Relaxed structures: Fm-3m CsF(100) on Pnma BaCeO3(010)

2 cells of CsF(100) on 1 of BaCeO3(010), with [010] along [100]; the film is strained by +4.7% and +4.3% in the plane and −1.8% along its normal. The learned potential PET-MAD placed the film on the substrate, for up to three pairs of terminations. DFT then relaxed up to 6 Å on each side of the interface, with the rest of the substrate held and the rest of the film rigid, and the same atoms of each slab alone.

The interface (10 Ba, 10 Ce, 14 Cs, 14 F and 30 O atoms), relaxed in r2SCAN+rVV10:
78
Lattice="6.2092 0 0 0 6.2326 0 0 0 53.76" pbc="T T F"
O 3.321 3.578 7.033
O 0.221 5.765 7.033
Ba 5.971 3.268 7.074
Ba 2.868 6.078 7.077
O 4.304 1.198 8.786
O 1.199 1.917 8.788
Ce 6.197 0.03 9.13
Ce 3.092 3.086 9.13
O 5.048 4.304 9.392
O 1.945 5.045 9.394
O 6.076 0.482 11.352
O 2.976 2.635 11.353
Ba 0.153 3.139 11.384
Ba 3.259 6.213 11.386
O 4.842 4.493 13.19
O 1.737 4.856 13.19
Ce 0 0 13.563
Ce 3.105 3.116 13.563
O 4.472 1.377 13.936
O 1.368 1.74 13.936
Ba 2.965 0.041 15.754
Ba 6.07 3.075 15.754
O 3.206 3.612 15.754
O 0.101 5.737 15.754
O 4.472 1.377 17.572
O 1.368 1.74 17.572
Ce 0 0 17.945
Ce 3.105 3.116 17.945
O 4.842 4.493 18.319
O 1.737 4.856 18.319
O 6.108 0.496 20.137
O 3.003 2.62 20.137
Ba 0.14 3.158 20.137
Ba 3.244 6.191 20.137
O 4.842 4.493 21.955
O 1.737 4.856 21.955
Ce 0.005 0.012 22.319
Ce 3.11 3.104 22.319
O 4.444 1.351 22.682
O 1.341 1.764 22.686
O 3.149 3.545 24.527
O 0.036 5.804 24.527
Ba 3.033 0.009 24.568
Ba 6.137 3.109 24.569
O 1.523 1.563 26.378
O 4.627 1.553 26.381
Ce 3.077 3.134 26.689
Ce 6.181 6.216 26.69
O 1.528 4.67 26.836
O 4.633 4.679 26.843
F 6.193 0.127 29.098
F 3.085 2.989 29.098
Cs 6.188 3.143 29.074
Cs 3.083 6.206 29.074
Cs 3.096 3.091 32.053
F 6.19 3.136 32.055
F 3.09 6.196 32.054
Cs 6.196 6.232 32.052
Cs 0.018 3.103 34.974
F 3.123 3.103 34.974
F 0.018 6.22 34.974
Cs 3.123 6.22 34.974
F 0.018 3.103 37.896
Cs 3.123 3.103 37.896
Cs 0.018 6.22 37.896
F 3.123 6.22 37.896
Cs 0.018 3.103 40.819
F 3.123 3.103 40.819
F 0.018 6.22 40.819
Cs 3.123 6.22 40.819
F 0.006 3.103 43.8
Cs 3.133 3.112 43.752
Cs 0.028 6.229 43.752
F 3.11 6.219 43.8
F 3.117 3.099 46.609
F 0.012 6.216 46.609
Cs 0.017 3.103 46.693
Cs 3.122 6.22 46.693

The strained slab of Fm-3m CsF(100) alone (14 Cs and 14 F atoms), relaxed in r2SCAN+rVV10:
28
Lattice="6.2092 0 0 0 6.2326 0 0 0 30.72" pbc="T T F"
Cs 0.015 3.101 6.548
F 3.093 3.104 6.632
F 0.004 6.215 6.638
Cs 3.129 6.209 6.554
F 0.023 3.083 9.444
F 3.123 6.206 9.446
Cs 3.139 3.082 9.493
Cs 0.034 6.202 9.502
Cs 0.029 3.112 12.453
F 3.134 3.112 12.453
F 0.029 6.228 12.453
Cs 3.134 6.228 12.453
F 0.029 3.112 15.375
Cs 3.134 3.112 15.375
Cs 0.029 6.228 15.375
F 3.134 6.228 15.375
Cs 0.029 3.112 18.298
F 3.134 3.112 18.298
F 0.029 6.228 18.298
Cs 3.134 6.228 18.298
Cs 0.039 0.004 21.231
Cs 3.144 3.121 21.231
F 0.017 3.111 21.279
F 3.122 6.227 21.279
F 3.128 3.108 24.088
F 0.023 6.224 24.088
Cs 0.028 3.112 24.172
Cs 3.133 6.228 24.172

The interface (10 Ba, 10 Ce, 14 Cs, 14 F and 30 O atoms), relaxed in r2SCAN+rVV10:
78
Lattice="6.2092 0 0 0 6.2326 0 0 0 53.76" pbc="T T F"
O 1.5 4.64 6.845
O 4.603 4.708 6.838
Ce 3.08 3.145 6.855
Ce 6.184 6.206 6.857
O 1.541 1.547 7.212
O 4.648 1.566 7.211
Ba 3.062 0.01 8.906
Ba 6.165 3.111 8.904
O 3.13 3.499 9.003
O 0.017 5.848 9.003
O 4.423 1.337 10.883
O 1.32 1.777 10.88
Ce 0 0 11.198
Ce 3.105 3.116 11.198
O 4.842 4.493 11.571
O 1.737 4.856 11.571
O 6.108 0.496 13.389
O 3.003 2.62 13.389
Ba 0.14 3.158 13.389
Ba 3.244 6.191 13.389
O 4.842 4.493 15.207
O 1.737 4.856 15.207
Ce 0 0 15.58
Ce 3.105 3.116 15.58
O 4.472 1.377 15.953
O 1.368 1.74 15.953
Ba 2.965 0.041 17.771
Ba 6.07 3.075 17.771
O 3.206 3.612 17.771
O 0.101 5.737 17.771
O 4.472 1.377 19.589
O 1.368 1.74 19.589
Ce 0 0 19.962
Ce 3.105 3.116 19.962
O 4.842 4.493 20.336
O 1.737 4.856 20.336
Ba 0.155 3.154 22.148
Ba 3.26 6.196 22.147
O 6.087 0.487 22.159
O 2.982 2.629 22.159
O 1.833 4.949 24.049
O 4.938 4.399 24.052
Ce 6.195 0.016 24.373
Ce 3.09 3.099 24.374
O 4.377 1.286 24.729
O 1.272 1.829 24.729
Ba 5.984 3.209 26.42
Ba 2.88 6.139 26.419
O 3.284 3.581 26.509
O 0.181 5.767 26.508
F 2.93 0.077 29.127
F 6.034 3.037 29.127
Cs 2.899 3.123 29.289
Cs 6.007 6.22 29.288
Cs 6.05 3.091 32.203
Cs 2.937 6.226 32.198
F 2.947 3.121 32.256
F 6.064 6.194 32.255
Cs 2.946 3.088 35.148
F 6.05 3.088 35.148
F 2.946 6.205 35.148
Cs 6.05 6.205 35.148
F 2.946 3.088 38.071
Cs 6.05 3.088 38.071
Cs 2.946 6.205 38.071
F 6.05 6.205 38.071
Cs 2.946 3.088 40.993
F 6.05 3.088 40.993
F 2.946 6.205 40.993
Cs 6.05 6.205 40.993
Cs 6.06 3.098 43.926
Cs 2.956 6.214 43.926
F 2.933 3.088 43.974
F 6.038 6.204 43.974
F 6.044 3.085 46.783
F 2.94 6.201 46.783
Cs 2.945 3.089 46.868
Cs 6.049 6.205 46.868
